Relaxed structures from a DFT study of interstitial B at the perfect screw dislocation in Si (Fd-3m)

They can include metastable forms and reference structures, such as a clean host or a free molecule. Learned potentials proposed many of the starting structures, and made any amorphous part.

The defect in the dipole's cell (BSi576, charge -1), relaxed in r2SCAN:
577
Lattice="20.3435 -18.8596 1.9249 19.8426 18.8596 -1.9245 0 0 15.3992" pbc="T T T"
Si 28.89 9.803 -0.961
Si 13.278 8.981 -0.707
Si 26.66 9.048 -0.744
Si 13.276 6.622 -0.635
Si 15.502 9.777 -0.558
Si 24.412 13.008 -0.58
Si 17.763 5.876 -0.463
Si 24.444 5.905 -0.534
Si 19.982 6.681 -0.451
Si 19.973 9.038 -0.496
Si 22.195 9.842 -0.537
Si 15.5 12.134 -0.53
Si 22.189 12.202 -0.488
Si 17.719 12.936 -0.451
Si 17.792 3.521 -0.32
Si 17.699 15.291 -0.323
Si 19.91 16.105 -0.297
Si 19.838 18.457 -0.06
Si 13.57 -0.454 0.048
Si 15.735 0.363 -0.03
Si 39.039 0.384 -0.01
Si 26.671 -0.387 0.064
Si 5.595 0.442 0.078
Si 24.644 -3.508 0.397
Si 13.503 -2.814 0.358
Si 5.485 2.787 0.355
Si 34.527 3.476 0.388
Si 32.308 2.67 0.524
Si 11.318 -3.706 0.641
Si 26.866 -2.707 0.554
Si 28.729 0.562 0.566
Si 7.717 3.511 0.606
Si 11.305 -6.027 0.716
Si 7.71 5.886 0.701
Si 29.148 -6.666 0.842
Si 30.01 6.66 0.842
Si 30.02 9.02 0.918
Si 9.054 -6.695 1.04
Si 9.925 6.655 1.048
Si 9.925 9.019 0.969
Si 31.367 -5.898 1.169
Si 27.756 6.004 1.175
Si 12.162 9.763 1.182
Si 25.547 9.842 1.227
Si 31.368 -3.526 1.252
Si 12.204 2.68 1.348
Si 27.742 3.687 1.259
Si 14.408 5.848 1.338
Si 25.545 12.208 1.292
Si 6.763 -2.666 1.375
Si 16.632 6.645 1.436
Si 23.327 6.698 1.4
Si 16.625 9.002 1.383
Si 23.319 9.057 1.368
Si 18.847 9.806 1.428
Si 14.384 12.913 1.387
Si 4.545 -3.488 1.495
Si 33.596 -2.796 1.524
Si 25.562 2.784 1.545
Si 14.426 3.489 1.489
Si 21.105 5.9 1.481
Si 18.838 12.162 1.468
Si 21.056 12.968 1.46
Si 10.288 -0.551 1.603
Si 18.915 2.734 1.639
Si 21.128 3.544 1.616
Si 21.029 15.322 1.599
Si 33.534 -0.45 1.836
Si 23.326 -0.384 1.94
Si 2.189 0.416 1.898
Si 12.407 0.355 1.883
Si 18.983 0.384 1.908
Si 25.491 0.425 1.886
Si 35.74 0.36 1.916
Si 16.778 -0.432 1.956
Si 6.677 -0.34 2.024
Si 19.151 -16.125 2.172
Si 21.363 -15.308 2.196
Si 21.278 -3.541 2.212
Si 16.83 -2.786 2.186
Si 21.344 -12.952 2.328
Si 19.087 -6.701 2.338
Si 21.305 -5.895 2.349
Si 14.618 -3.592 2.289
Si 23.489 -2.727 2.259
Si 35.663 2.704 2.26
Si 4.359 3.575 2.281
Si 16.881 -12.22 2.37
Si 23.563 -12.148 2.405
Si 16.875 -9.863 2.421
Si 23.564 -9.789 2.438
Si 19.096 -9.058 2.379
Si 14.63 -5.948 2.418
Si 14.659 -13.024 2.462
Si 25.79 -6.625 2.515
Si 10.155 -2.776 2.509
Si 12.412 -9.098 2.618
Si 25.785 -8.981 2.576
Si 12.416 -6.748 2.627
Si 28.038 -3.488 2.591
Si 31.15 3.494 2.567
Si 28.027 -5.857 2.705
Si 8.813 2.868 2.653
Si 31.149 5.856 2.699
Si 8.711 0.561 2.929
Si 28.892 9.826 2.897
Si 7.935 -5.871 3.031
Si 28.738 0.615 2.98
Si 11.058 5.851 3.041
Si 32.512 -6.746 3.094
Si 28.895 2.922 3.127
Si 26.656 9.084 3.14
Si 7.946 -3.501 3.151
Si 30.256 -2.764 3.185
Si 11.061 3.484 3.182
Si 13.285 6.633 3.224
Si 26.651 6.734 3.152
Si 13.28 8.993 3.155
Si 24.434 5.932 3.33
Si 15.506 9.779 3.293
Si 22.193 9.836 3.308
Si 15.501 12.135 3.323
Si 24.41 12.994 3.26
Si 34.717 -3.59 3.441
Si 17.758 5.869 3.386
Si 19.979 6.674 3.397
Si 19.971 9.032 3.352
Si 22.187 12.193 3.358
Si 17.72 12.938 3.402
Si 36.93 -2.786 3.547
Si 3.396 -2.72 3.478
Si 15.565 2.701 3.475
Si 17.783 3.512 3.528
Si 24.447 3.576 3.461
Si 17.699 15.294 3.534
Si 22.238 2.768 3.568
Si 19.91 16.106 3.559
Si 3.238 -0.378 3.813
Si 36.898 -0.433 3.788
Si 26.718 -0.328 3.8
Si 15.611 0.358 3.834
Si 22.274 0.418 3.845
Si 32.514 0.365 3.848
Si 39.097 0.384 3.836
Si 19.843 18.456 3.829
Si 13.384 -0.459 3.933
Si 20.09 -0.402 3.865
Si 5.404 0.437 3.894
Si 22.492 -16.094 4.096
Si 18.034 -15.344 4.135
Si 17.95 -3.57 4.127
Si 20.16 -2.754 4.107
Si 30.401 -0.554 4.119
Si 24.635 -3.485 4.248
Si 13.491 -2.804 4.208
Si 5.471 2.796 4.207
Si 34.527 3.488 4.246
Si 18.008 -12.988 4.273
Si 24.686 -12.93 4.332
Si 20.228 -12.179 4.265
Si 20.221 -9.822 4.306
Si 22.443 -9.016 4.349
Si 15.755 -6.727 4.331
Si 22.437 -6.657 4.299
Si 17.972 -5.925 4.257
Si 13.539 -12.241 4.433
Si 15.757 -9.084 4.363
Si 24.659 -5.848 4.396
Si 26.855 -2.664 4.377
Si 32.306 2.686 4.388
Si 26.909 -12.148 4.504
Si 13.539 -9.889 4.499
Si 26.91 -9.792 4.517
Si 11.259 -3.528 4.456
Si 7.656 3.686 4.492
Si 11.267 -5.903 4.552
Si 7.669 6.006 4.567
Si 29.145 -6.68 4.692
Si 30.016 6.661 4.691
Si 29.139 -9.039 4.763
Si 9.928 9.03 4.819
Si 30.019 9.021 4.765
Si 9.051 -6.67 4.899
Si 9.921 6.671 4.892
Si 31.401 -6.018 5
Si 27.785 5.934 5.038
Si 31.412 -3.698 5.055
Si 27.783 3.582 5.129
Si 12.162 9.772 5.054
Si 25.53 9.873 5.091
Si 6.772 -2.698 5.196
Si 12.215 2.65 5.227
Si 14.408 5.836 5.193
Si 16.627 9 5.235
Si 23.311 9.069 5.223
Si 25.53 12.226 5.154
Si 14.384 12.912 5.241
Si 4.551 -3.507 5.334
Si 14.434 3.472 5.347
Si 21.097 5.906 5.335
Si 16.633 6.641 5.289
Si 23.313 6.714 5.259
Si 18.85 9.804 5.278
Si 18.843 12.162 5.318
Si 21.064 12.969 5.309
Si 33.597 -2.81 5.367
Si 25.569 2.799 5.393
Si 21.04 15.326 5.447
Si 8.689 0.532 5.451
Si 18.91 2.737 5.49
Si 21.121 3.55 5.474
Si 33.663 -0.45 5.688
Si 6.569 -0.373 5.729
Si 18.98 0.386 5.749
Si 25.632 0.454 5.72
Si 16.787 -0.432 5.766
Si 23.428 -0.367 5.782
Si 2.203 0.414 5.804
Si 35.831 0.358 5.76
Si 12.302 0.324 5.877
Si 19.168 -16.125 6.022
Si 21.378 -15.314 6.045
Si 16.826 -2.783 6.028
Si 14.616 -3.593 6.135
Si 21.287 -3.528 6.065
Si 23.5 -2.711 6.118
Si 35.678 2.699 6.102
Si 4.357 3.575 6.138
Si 21.354 -12.957 6.178
Si 16.885 -12.212 6.223
Si 19.1 -9.049 6.232
Si 19.094 -6.693 6.192
Si 21.313 -5.884 6.202
Si 14.664 -13.015 6.321
Si 23.572 -12.153 6.256
Si 16.879 -9.855 6.274
Si 23.566 -9.796 6.288
Si 14.633 -5.948 6.26
Si 12.408 -9.087 6.443
Si 25.792 -9.012 6.42
Si 12.409 -6.731 6.431
Si 25.786 -6.65 6.359
Si 28 -3.495 6.416
Si 8.821 2.756 6.359
Si 31.131 3.484 6.426
Si 28.009 -5.863 6.546
Si 10.164 -2.884 6.503
Si 30.387 -0.597 6.59
Si 31.139 5.851 6.55
Si 28.89 9.818 6.745
Si 10.267 -0.578 6.78
Si 7.918 -5.864 6.892
Si 30.257 -2.897 6.896
Si 11.041 5.85 6.884
Si 32.508 -6.738 6.982
Si 7.916 -3.498 7.031
Si 28.907 2.794 7.021
Si 11.029 3.481 7.003
Si 26.65 6.736 6.977
Si 13.28 8.976 7.007
Si 26.654 9.081 6.976
Si 13.277 6.618 7.072
Si 15.503 9.775 7.143
Si 24.413 13.007 7.127
Si 17.763 5.877 7.24
Si 24.434 5.937 7.174
Si 19.973 9.039 7.207
Si 22.195 9.844 7.166
Si 15.5 12.133 7.174
Si 22.189 12.202 7.215
Si 34.712 -3.595 7.291
Si 3.415 -2.723 7.322
Si 15.582 2.707 7.335
Si 24.452 3.587 7.312
Si 19.982 6.682 7.253
Si 17.72 12.934 7.251
Si 36.922 -2.786 7.401
Si 22.246 2.767 7.416
Si 17.793 3.522 7.384
Si 17.697 15.289 7.381
Si 19.909 16.104 7.405
Si 32.394 0.305 7.565
Si 3.373 -0.378 7.679
Si 20.101 -0.398 7.71
Si 26.646 -0.352 7.738
Si 36.876 -0.436 7.673
Si 15.735 0.365 7.676
Si 22.316 0.415 7.686
Si 39.063 0.384 7.702
Si 19.843 18.456 7.655
Si 13.571 -0.452 7.75
Si 5.596 0.441 7.779
Si 28.775 0.555 7.787
Si 22.489 -16.092 7.96
Si 18.043 -15.34 7.98
Si 17.946 -3.561 7.975
Si 20.158 -2.75 7.956
Si 18.015 -12.986 8.121
Si 20.232 -12.178 8.111
Si 22.441 -6.658 8.149
Si 17.968 -5.918 8.107
Si 24.645 -3.493 8.096
Si 13.505 -2.811 8.06
Si 5.486 2.786 8.056
Si 34.52 3.46 8.081
Si 24.689 -12.929 8.193
Si 20.225 -9.822 8.155
Si 15.753 -9.081 8.214
Si 22.445 -9.015 8.198
Si 15.749 -6.724 8.183
Si 24.663 -5.852 8.242
Si 32.302 2.634 8.205
Si 13.527 -12.23 8.284
Si 13.526 -9.866 8.347
Si 11.32 -3.702 8.343
Si 26.86 -2.679 8.252
Si 7.717 3.512 8.306
Si 26.903 -12.127 8.403
Si 26.908 -9.776 8.395
Si 11.307 -6.021 8.418
Si 7.71 5.887 8.401
Si 29.142 -6.665 8.538
Si 30.019 6.667 8.544
Si 29.141 -9.029 8.615
Si 30.022 9.025 8.618
Si 9.055 -6.685 8.743
Si 9.924 6.659 8.747
Si 9.923 9.024 8.667
Si 31.367 -5.921 8.854
Si 31.353 -3.565 8.919
Si 27.775 3.658 8.945
Si 27.775 5.982 8.873
Si 12.156 9.778 8.889
Si 25.546 9.847 8.949
Si 12.204 2.68 9.049
Si 14.408 5.849 9.043
Si 25.545 12.212 9.005
Si 6.764 -2.666 9.077
Si 16.631 6.647 9.139
Si 23.324 6.708 9.113
Si 16.624 9.004 9.086
Si 23.317 9.064 9.076
Si 18.846 9.807 9.13
Si 14.376 12.919 9.085
Si 4.545 -3.489 9.199
Si 33.577 -2.807 9.204
Si 25.582 2.803 9.232
Si 14.425 3.49 9.192
Si 21.104 5.903 9.187
Si 18.837 12.162 9.171
Si 21.055 12.967 9.163
Si 10.286 -0.55 9.303
Si 18.919 2.735 9.344
Si 21.132 3.546 9.325
Si 21.027 15.322 9.301
Si 33.476 -0.465 9.517
Si 35.697 0.344 9.597
Si 2.192 0.415 9.605
Si 12.405 0.355 9.583
Si 18.989 0.385 9.617
Si 16.783 -0.431 9.659
Si 23.429 -0.36 9.662
Si 6.677 -0.34 9.726
Si 25.625 0.472 9.658
Si 19.155 -16.124 9.878
Si 21.367 -15.305 9.9
Si 21.29 -3.527 9.911
Si 16.833 -2.785 9.888
Si 21.348 -12.949 10.031
Si 19.094 -6.697 10.038
Si 14.621 -3.59 9.99
Si 23.502 -2.71 9.962
Si 35.644 2.686 9.959
Si 4.36 3.578 9.982
Si 16.879 -12.224 10.07
Si 23.567 -12.142 10.106
Si 16.876 -9.864 10.121
Si 23.571 -9.782 10.139
Si 19.098 -9.055 10.079
Si 14.632 -5.946 10.119
Si 21.313 -5.885 10.05
Si 14.657 -13.034 10.158
Si 25.805 -6.606 10.211
Si 10.155 -2.774 10.211
Si 29.099 0.461 10.182
Si 31.159 3.477 10.244
Si 12.414 -9.094 10.321
Si 25.791 -8.966 10.274
Si 12.418 -6.745 10.329
Si 28.068 -3.434 10.276
Si 28.04 -5.814 10.395
Si 8.813 2.869 10.353
Si 31.155 5.838 10.39
Si 8.711 0.563 10.63
Si 28.894 9.819 10.6
Si 7.935 -5.869 10.736
Si 28.951 2.746 10.732
Si 11.057 5.854 10.74
Si 32.498 -6.726 10.803
Si 30.287 -2.611 10.786
Si 26.667 9.053 10.846
Si 7.947 -3.499 10.854
Si 11.06 3.487 10.881
Si 13.281 6.641 10.926
Si 26.672 6.688 10.86
Si 13.274 9.004 10.858
Si 24.442 5.923 11.032
Si 15.502 9.785 10.994
Si 22.191 9.837 11.014
Si 15.494 12.142 11.022
Si 24.408 12.998 10.965
Si 34.699 -3.586 11.134
B 30.473 -0.611 11.133
Si 17.756 5.869 11.087
Si 19.977 6.676 11.099
Si 19.969 9.033 11.054
Si 22.186 12.195 11.062
Si 17.714 12.942 11.102
Si 36.914 -2.786 11.244
Si 3.394 -2.719 11.18
Si 15.565 2.699 11.175
Si 17.782 3.513 11.228
Si 24.468 3.568 11.161
Si 17.689 15.298 11.231
Si 22.255 2.763 11.27
Si 19.902 16.107 11.258
Si 3.241 -0.378 11.518
Si 36.856 -0.433 11.483
Si 32.265 0.231 11.476
Si 15.606 0.356 11.532
Si 22.31 0.412 11.544
Si 39.067 0.38 11.536
Si 19.83 18.458 11.524
Si 13.381 -0.46 11.631
Si 20.116 -0.403 11.563
Si 27.05 -0.333 11.574
Si 5.406 0.438 11.596
Si 22.493 -16.093 11.798
Si 18.018 -15.353 11.835
Si 17.955 -3.57 11.827
Si 20.166 -2.755 11.807
Si 24.654 -3.485 11.933
Si 13.49 -2.805 11.908
Si 5.473 2.797 11.907
Si 34.469 3.433 11.943
Si 18.001 -12.996 11.974
Si 24.689 -12.927 12.033
Si 20.222 -12.183 11.965
Si 20.22 -9.825 12.006
Si 22.442 -9.016 12.048
Si 15.756 -6.73 12.031
Si 22.444 -6.657 11.999
Si 17.974 -5.926 11.956
Si 13.538 -12.25 12.129
Si 15.756 -9.088 12.062
Si 24.666 -5.845 12.094
Si 26.885 -2.673 12.099
Si 32.241 2.586 12.071
Si 26.911 -12.14 12.203
Si 13.54 -9.897 12.198
Si 26.914 -9.783 12.215
Si 11.259 -3.53 12.157
Si 7.657 3.69 12.191
Si 11.266 -5.906 12.253
Si 7.67 6.01 12.265
Si 29.145 -6.658 12.384
Si 30.018 6.625 12.384
Si 29.141 -9.021 12.458
Si 9.927 9.04 12.514
Si 30.016 8.994 12.462
Si 9.051 -6.676 12.601
Si 9.922 6.679 12.59
Si 31.378 -5.929 12.689
Si 31.379 -3.582 12.707
Si 29.268 -0.57 12.691
Si 27.817 5.809 12.721
Si 12.152 9.806 12.747
Si 27.841 3.404 12.81
Si 25.534 9.862 12.785
Si 6.772 -2.696 12.897
Si 12.213 2.65 12.926
Si 14.407 5.835 12.889
Si 16.624 9.002 12.933
Si 23.314 9.061 12.924
Si 25.532 12.218 12.851
Si 14.377 12.923 12.942
Si 4.55 -3.504 13.036
Si 14.432 3.472 13.045
Si 21.099 5.903 13.033
Si 16.63 6.643 12.987
Si 23.319 6.703 12.959
Si 18.847 9.806 12.977
Si 18.841 12.164 13.016
Si 21.062 12.972 13.009
Si 33.584 -2.804 13.069
Si 25.591 2.734 13.076
Si 21.038 15.329 13.145
Si 8.691 0.533 13.151
Si 18.911 2.734 13.186
Si 21.123 3.547 13.167
Si 33.544 -0.45 13.33
Si 6.571 -0.371 13.429
Si 18.975 0.382 13.433
Si 25.703 0.386 13.39
Si 35.741 0.35 13.439
Si 16.783 -0.436 13.458
Si 23.467 -0.385 13.478
Si 2.194 0.415 13.502
Si 12.3 0.324 13.576
Si 19.158 -16.129 13.721
Si 21.37 -15.316 13.744
Si 16.825 -2.788 13.726
Si 14.614 -3.598 13.834
Si 21.291 -3.537 13.765
Si 23.508 -2.73 13.808
Si 35.655 2.691 13.796
Si 4.356 3.575 13.837
Si 21.351 -12.96 13.877
Si 16.862 -12.236 13.922
Si 19.091 -9.061 13.931
Si 19.09 -6.703 13.891
Si 21.31 -5.893 13.9
Si 14.638 -13.057 14.017
Si 23.57 -12.154 13.955
Si 16.868 -9.873 13.973
Si 23.566 -9.797 13.987
Si 14.629 -5.954 13.959
Si 12.403 -9.102 14.142
Si 25.792 -9.01 14.118
Si 12.406 -6.743 14.13
Si 25.788 -6.649 14.057
Si 28.012 -3.5 14.116
Si 8.822 2.758 14.058
Si 31.108 3.44 14.128
Si 10.163 -2.884 14.203
Si 28.015 -5.866 14.253
Si 31.126 5.817 14.253
Si 10.267 -0.578 14.48
Si 7.918 -5.867 14.591
Si 30.252 -2.848 14.616
Si 11.041 5.852 14.58
Si 26.663 6.691 14.641
Si 32.49 -6.69 14.667
Si 7.916 -3.5 14.73
Si 11.03 3.483 14.702
Si 30.35 -0.498 14.774
Si 28.911 2.708 14.823
Si 34.705 -3.584 14.989
Si 3.413 -2.719 15.021
Si 15.581 2.705 15.031
Si 24.463 3.545 14.994
Si 36.915 -2.782 15.101
Si 22.244 2.757 15.106
Si 36.841 -0.432 15.346
Si 22.289 0.405 15.348
Si 32.462 0.351 15.323
Si 3.37 -0.375 15.375
Si 20.081 -0.406 15.392
Si 22.487 -16.091 15.657
Si 18.025 -15.348 15.677
Si 17.942 -3.568 15.673
Si 20.155 -2.758 15.651
Si 18.005 -12.993 15.818
Si 20.224 -12.184 15.808
Si 22.436 -6.666 15.849
Si 17.963 -5.926 15.804
Si 24.689 -12.928 15.892
Si 20.22 -9.828 15.853
Si 15.746 -9.092 15.912
Si 22.441 -9.022 15.896
Si 15.743 -6.733 15.881
Si 24.658 -5.865 15.942
Si 13.514 -12.252 15.982
Si 13.518 -9.883 16.045
Si 26.904 -12.125 16.102
Si 26.909 -9.774 16.094
Si 29.146 -9.029 16.317
